Relaxed structures from a DFT study of the fcc Cu(111) / 3 B atoms per nm² / fcc Cu(111) junction

They can include metastable forms and reference structures, such as a clean host or a free molecule. Learned potentials proposed many of the starting structures, and made any amorphous part.

One of the parted halves (Cu72), relaxed in r2SCAN with the first 24 atoms held:
72
Lattice="8.7585 0 0 -4.3793 7.5851 0 0 0 32" pbc="T T F"
Cu -0.071 0.125 23.018
Cu 4.308 0.125 23.018
Cu 2.119 1.389 23.018
Cu 6.498 1.389 23.018
Cu -0.071 2.653 23.018
Cu 4.308 2.653 23.018
Cu -2.261 3.918 23.018
Cu 2.119 3.918 23.018
Cu -0.071 5.182 23.018
Cu 4.308 5.182 23.018
Cu -2.261 6.446 23.018
Cu 2.119 6.446 23.018
Cu 2.848 0.125 25.083
Cu 7.228 0.125 25.083
Cu 0.659 1.389 25.083
Cu 5.038 1.389 25.083
Cu -1.531 2.653 25.083
Cu 2.848 2.653 25.083
Cu 0.659 3.918 25.083
Cu 5.038 3.918 25.083
Cu -1.531 5.182 25.083
Cu 2.848 5.182 25.083
Cu -3.72 6.446 25.083
Cu 0.659 6.446 25.083
Cu 1.382 0.125 14.805
Cu 5.762 0.125 14.805
Cu 3.573 1.39 14.805
Cu 7.951 1.39 14.804
Cu 1.382 2.654 14.805
Cu 5.762 2.654 14.805
Cu -0.807 3.918 14.804
Cu 3.573 3.918 14.805
Cu 1.382 5.182 14.804
Cu 5.761 5.182 14.803
Cu -0.808 6.446 14.805
Cu 3.572 6.447 14.805
Cu 4.301 0.125 16.843
Cu 8.68 0.125 16.843
Cu 2.111 1.389 16.843
Cu 6.49 1.39 16.842
Cu -0.079 2.654 16.843
Cu 4.3 2.654 16.843
Cu 2.111 3.918 16.842
Cu 6.49 3.918 16.842
Cu -0.078 5.183 16.842
Cu 4.301 5.182 16.842
Cu -2.269 6.446 16.843
Cu 2.111 6.446 16.843
Cu 2.839 0.125 18.9
Cu 7.219 0.125 18.901
Cu 0.65 1.389 18.9
Cu 5.029 1.388 18.901
Cu 2.839 2.654 18.9
Cu 7.219 2.654 18.901
Cu 0.651 3.918 18.9
Cu 5.03 3.918 18.9
Cu -1.539 5.181 18.9
Cu 2.841 5.182 18.9
Cu 0.651 6.446 18.9
Cu 5.029 6.446 18.901
Cu 1.389 0.125 20.962
Cu 5.769 0.125 20.962
Cu -0.801 1.389 20.962
Cu 3.579 1.389 20.962
Cu 1.39 2.653 20.962
Cu 5.769 2.654 20.962
Cu -0.801 3.917 20.962
Cu 3.579 3.918 20.962
Cu -2.99 5.181 20.962
Cu 1.389 5.182 20.962
Cu -0.8 6.446 20.962
Cu 3.579 6.446 20.962

One of the parted halves (B2Cu59), relaxed in r2SCAN with the first 24 atoms held:
61
Lattice="8.7585 0 0 -4.3793 7.5851 0 0 0 32" pbc="T T F"
Cu 2.92 0 6.5
Cu 7.299 0 6.5
Cu 0.73 1.264 6.5
Cu 5.109 1.264 6.5
Cu -1.46 2.528 6.5
Cu 2.92 2.528 6.5
Cu 0.73 3.793 6.5
Cu 5.109 3.793 6.5
Cu -1.46 5.057 6.5
Cu 2.92 5.057 6.5
Cu -3.649 6.321 6.5
Cu 0.73 6.321 6.5
Cu 1.46 0 8.564
Cu 5.839 0 8.564
Cu -0.73 1.264 8.564
Cu 3.649 1.264 8.564
Cu 1.46 2.528 8.564
Cu 5.839 2.528 8.564
Cu -0.73 3.793 8.564
Cu 3.649 3.793 8.564
Cu -2.92 5.057 8.564
Cu 1.46 5.057 8.564
Cu -0.73 6.321 8.564
Cu 3.649 6.321 8.564
Cu 4.386 0.007 10.636
Cu 2.198 1.266 10.616
Cu 6.575 1.267 10.62
Cu 0.005 2.525 10.591
Cu 4.395 2.53 10.626
Cu -2.185 3.798 10.622
Cu 2.194 3.792 10.619
Cu 0.002 5.062 10.624
Cu 4.377 5.057 10.634
Cu -2.183 6.317 10.642
Cu 2.189 6.314 10.63
Cu 4.38 7.582 10.613
Cu 0.743 1.251 12.647
Cu 0.729 3.751 12.648
Cu 2.931 0.025 12.69
Cu 5.167 1.3 12.707
Cu -1.41 2.527 12.659
Cu 2.958 2.527 12.664
Cu 5.121 3.812 12.694
Cu 2.873 5.032 12.705
Cu -1.449 5.054 12.723
Cu 0.718 6.327 12.698
Cu 5.084 6.331 12.686
Cu 2.91 7.568 12.669
B -0.306 3.121 14.579
Cu 1.457 0 14.724
Cu 8.071 1.136 14.729
Cu 3.766 1.316 14.718
Cu 1.568 2.417 14.718
Cu 3.655 3.788 14.715
Cu 3.534 6.256 14.717
Cu 1.456 7.575 14.723
Cu 6.103 2.708 14.764
Cu 1.167 4.904 14.756
Cu 5.738 5.165 14.789
Cu -0.784 6.433 14.793
B -1.162 4.445 14.854

One of the parted halves (Cu60), relaxed in r2SCAN with the first 24 atoms held:
60
Lattice="8.7585 0 0 -4.3793 7.5851 0 0 0 32" pbc="T T F"
Cu -0.071 0.125 23.018
Cu 4.308 0.125 23.018
Cu 2.119 1.389 23.018
Cu 6.498 1.389 23.018
Cu -0.071 2.653 23.018
Cu 4.308 2.653 23.018
Cu -2.261 3.918 23.018
Cu 2.119 3.918 23.018
Cu -0.071 5.182 23.018
Cu 4.308 5.182 23.018
Cu -2.261 6.446 23.018
Cu 2.119 6.446 23.018
Cu 2.848 0.125 25.083
Cu 7.228 0.125 25.083
Cu 0.659 1.389 25.083
Cu 5.038 1.389 25.083
Cu -1.531 2.653 25.083
Cu 2.848 2.653 25.083
Cu 0.659 3.918 25.083
Cu 5.038 3.918 25.083
Cu -1.531 5.182 25.083
Cu 2.848 5.182 25.083
Cu -3.72 6.446 25.083
Cu 0.659 6.446 25.083
Cu 4.303 0.125 16.857
Cu 8.683 0.125 16.857
Cu 2.114 1.389 16.857
Cu 6.493 1.389 16.857
Cu -0.076 2.654 16.857
Cu 4.303 2.654 16.857
Cu 2.114 3.918 16.857
Cu 6.493 3.918 16.857
Cu -0.076 5.182 16.857
Cu 4.303 5.182 16.857
Cu -2.265 6.446 16.857
Cu 2.114 6.446 16.857
Cu 2.838 0.125 18.902
Cu 7.217 0.125 18.902
Cu 0.648 1.389 18.902
Cu 5.027 1.389 18.902
Cu 2.838 2.654 18.902
Cu 7.217 2.653 18.902
Cu 0.648 3.918 18.902
Cu 5.027 3.918 18.902
Cu -1.542 5.182 18.902
Cu 2.838 5.182 18.902
Cu 0.648 6.446 18.902
Cu 5.027 6.446 18.902
Cu 1.384 0.125 20.96
Cu 5.763 0.125 20.96
Cu 3.573 1.389 20.96
Cu 7.952 1.389 20.96
Cu 1.383 2.654 20.96
Cu 5.763 2.653 20.96
Cu -0.806 3.918 20.96
Cu 3.573 3.918 20.96
Cu 1.384 5.182 20.96
Cu 5.763 5.182 20.961
Cu -0.806 6.446 20.96
Cu 3.573 6.446 20.96

One of the parted halves (B2Cu71), relaxed in r2SCAN with the first 24 atoms held:
73
Lattice="8.7585 0 0 -4.3793 7.5851 0 0 0 32" pbc="T T F"
Cu -0.071 0.125 23.018
Cu 4.308 0.125 23.018
Cu 2.119 1.389 23.018
Cu 6.498 1.389 23.018
Cu -0.071 2.653 23.018
Cu 4.308 2.653 23.018
Cu -2.261 3.918 23.018
Cu 2.119 3.918 23.018
Cu -0.071 5.182 23.018
Cu 4.308 5.182 23.018
Cu -2.261 6.446 23.018
Cu 2.119 6.446 23.018
Cu 2.848 0.125 25.083
Cu 7.228 0.125 25.083
Cu 0.659 1.389 25.083
Cu 5.038 1.389 25.083
Cu -1.531 2.653 25.083
Cu 2.848 2.653 25.083
Cu 0.659 3.918 25.083
Cu 5.038 3.918 25.083
Cu -1.531 5.182 25.083
Cu 2.848 5.182 25.083
Cu -3.72 6.446 25.083
Cu 0.659 6.446 25.083
Cu 7.991 1.243 14.724
Cu 1.452 2.554 14.729
B -0.463 3.211 14.678
Cu 1.381 0.124 14.791
Cu 5.759 0.131 14.793
Cu 3.675 1.463 14.796
Cu 6.045 2.79 14.751
Cu 3.565 3.918 14.795
Cu 1.107 5.012 14.76
Cu 5.673 5.283 14.791
Cu 3.457 6.376 14.796
Cu -0.849 6.597 14.796
B -1.17 4.625 14.944
Cu 8.674 0.092 16.829
Cu 2.14 1.383 16.827
Cu 6.508 1.387 16.821
Cu -0.079 2.656 16.797
Cu 4.357 2.683 16.811
Cu 2.107 3.902 16.818
Cu 4.279 5.178 16.849
Cu 2.064 6.415 16.811
Cu 4.317 0.154 16.854
Cu -2.247 3.956 16.861
Cu -0.118 5.196 16.874
Cu -2.276 6.46 16.874
Cu 2.844 0.129 18.907
Cu 7.215 0.122 18.879
Cu 0.65 1.391 18.87
Cu 5.037 1.4 18.891
Cu 2.846 2.655 18.878
Cu 7.223 2.652 18.896
Cu 0.652 3.913 18.895
Cu 5.033 3.922 18.899
Cu -1.542 5.188 18.938
Cu 2.828 5.181 18.888
Cu 0.648 6.447 18.904
Cu 5.023 6.445 18.908
Cu 1.382 0.128 20.957
Cu 5.764 0.129 20.956
Cu 3.575 1.394 20.957
Cu 7.954 1.387 20.954
Cu 1.385 2.651 20.953
Cu 5.765 2.655 20.965
Cu -0.804 3.914 20.97
Cu 3.57 3.919 20.954
Cu 1.383 5.18 20.962
Cu 5.759 5.182 20.973
Cu -0.805 6.449 20.974
Cu 3.568 6.448 20.957

One of the parted halves (B2Cu71), relaxed in r2SCAN with the first 24 atoms held:
73
Lattice="8.7585 0 0 -4.3793 7.5851 0 0 0 32" pbc="T T F"
Cu 2.92 0 6.5
Cu 7.299 0 6.5
Cu 0.73 1.264 6.5
Cu 5.109 1.264 6.5
Cu -1.46 2.528 6.5
Cu 2.92 2.528 6.5
Cu 0.73 3.793 6.5
Cu 5.109 3.793 6.5
Cu -1.46 5.057 6.5
Cu 2.92 5.057 6.5
Cu -3.649 6.321 6.5
Cu 0.73 6.321 6.5
Cu 1.46 0 8.564
Cu 5.839 0 8.564
Cu -0.73 1.264 8.564
Cu 3.649 1.264 8.564
Cu 1.46 2.528 8.564
Cu 5.839 2.528 8.564
Cu -0.73 3.793 8.564
Cu 3.649 3.793 8.564
Cu -2.92 5.057 8.564
Cu 1.46 5.057 8.564
Cu -0.73 6.321 8.564
Cu 3.649 6.321 8.564
Cu 4.382 0.007 10.632
Cu 2.202 1.262 10.617
Cu 6.569 1.258 10.608
Cu 0.008 2.523 10.581
Cu 4.397 2.533 10.621
Cu -2.183 3.806 10.635
Cu 2.202 3.794 10.609
Cu -0.008 5.064 10.637
Cu 4.379 5.064 10.632
Cu 2.184 6.312 10.62
Cu -4.375 7.58 10.618
Cu -2.179 6.309 10.666
Cu 0.75 1.247 12.643
Cu -1.447 2.508 12.625
Cu 0.755 3.779 12.628
Cu 2.929 0.004 12.714
Cu 5.133 1.297 12.707
Cu 2.952 2.536 12.663
Cu 5.103 3.822 12.698
Cu 2.893 5.059 12.705
Cu -3.649 6.321 12.714
Cu 0.72 6.348 12.7
Cu 2.909 7.568 12.662
Cu -1.423 5.009 12.841
B -0.479 3.368 14.276
Cu 8.014 1.257 14.678
Cu 1.479 2.539 14.679
Cu 1.43 0.053 14.752
Cu 5.809 0.05 14.762
Cu 3.682 1.348 14.754
Cu 5.967 2.681 14.773
Cu 3.623 3.844 14.759
Cu 1.269 5.023 14.773
Cu 5.771 5.155 14.834
Cu 3.561 6.337 14.753
Cu -0.78 6.426 14.833
B -1.078 4.379 15.441
Cu -0.12 2.734 16.563
Cu -0.057 0.111 16.769
Cu 4.339 0.132 16.842
Cu 6.518 1.349 16.81
Cu 2.121 1.369 16.768
Cu 4.335 2.626 16.79
Cu 2.139 3.875 16.806
Cu 4.28 5.157 16.839
Cu 2.124 6.407 16.792
Cu -2.26 6.44 16.857
Cu 6.437 3.905 16.989
Cu -0.036 5.223 16.987

One of the parted halves (Cu48), relaxed in r2SCAN with the first 24 atoms held:
48
Lattice="8.7585 0 0 -4.3793 7.5851 0 0 0 32" pbc="T T F"
Cu -0.071 0.125 23.018
Cu 4.308 0.125 23.018
Cu 2.119 1.389 23.018
Cu 6.498 1.389 23.018
Cu -0.071 2.653 23.018
Cu 4.308 2.653 23.018
Cu -2.261 3.918 23.018
Cu 2.119 3.918 23.018
Cu -0.071 5.182 23.018
Cu 4.308 5.182 23.018
Cu -2.261 6.446 23.018
Cu 2.119 6.446 23.018
Cu 2.848 0.125 25.083
Cu 7.228 0.125 25.083
Cu 0.659 1.389 25.083
Cu 5.038 1.389 25.083
Cu -1.531 2.653 25.083
Cu 2.848 2.653 25.083
Cu 0.659 3.918 25.083
Cu 5.038 3.918 25.083
Cu -1.531 5.182 25.083
Cu 2.848 5.182 25.083
Cu -3.72 6.446 25.083
Cu 0.659 6.446 25.083
Cu 2.832 0.125 18.933
Cu 7.212 0.125 18.932
Cu 0.643 1.389 18.933
Cu 5.022 1.389 18.933
Cu 2.833 2.653 18.934
Cu 7.212 2.653 18.933
Cu 0.643 3.918 18.934
Cu 5.023 3.917 18.934
Cu -1.549 5.181 18.932
Cu 2.833 5.182 18.933
Cu 0.642 6.446 18.933
Cu 5.022 6.446 18.933
Cu 1.38 0.125 20.969
Cu 5.759 0.124 20.969
Cu 3.569 1.389 20.969
Cu 7.949 1.389 20.969
Cu 1.38 2.654 20.97
Cu 5.759 2.653 20.97
Cu -0.809 3.918 20.969
Cu 3.57 3.917 20.97
Cu 1.379 5.182 20.969
Cu 5.759 5.181 20.97
Cu -0.81 6.446 20.969
Cu 3.57 6.446 20.97
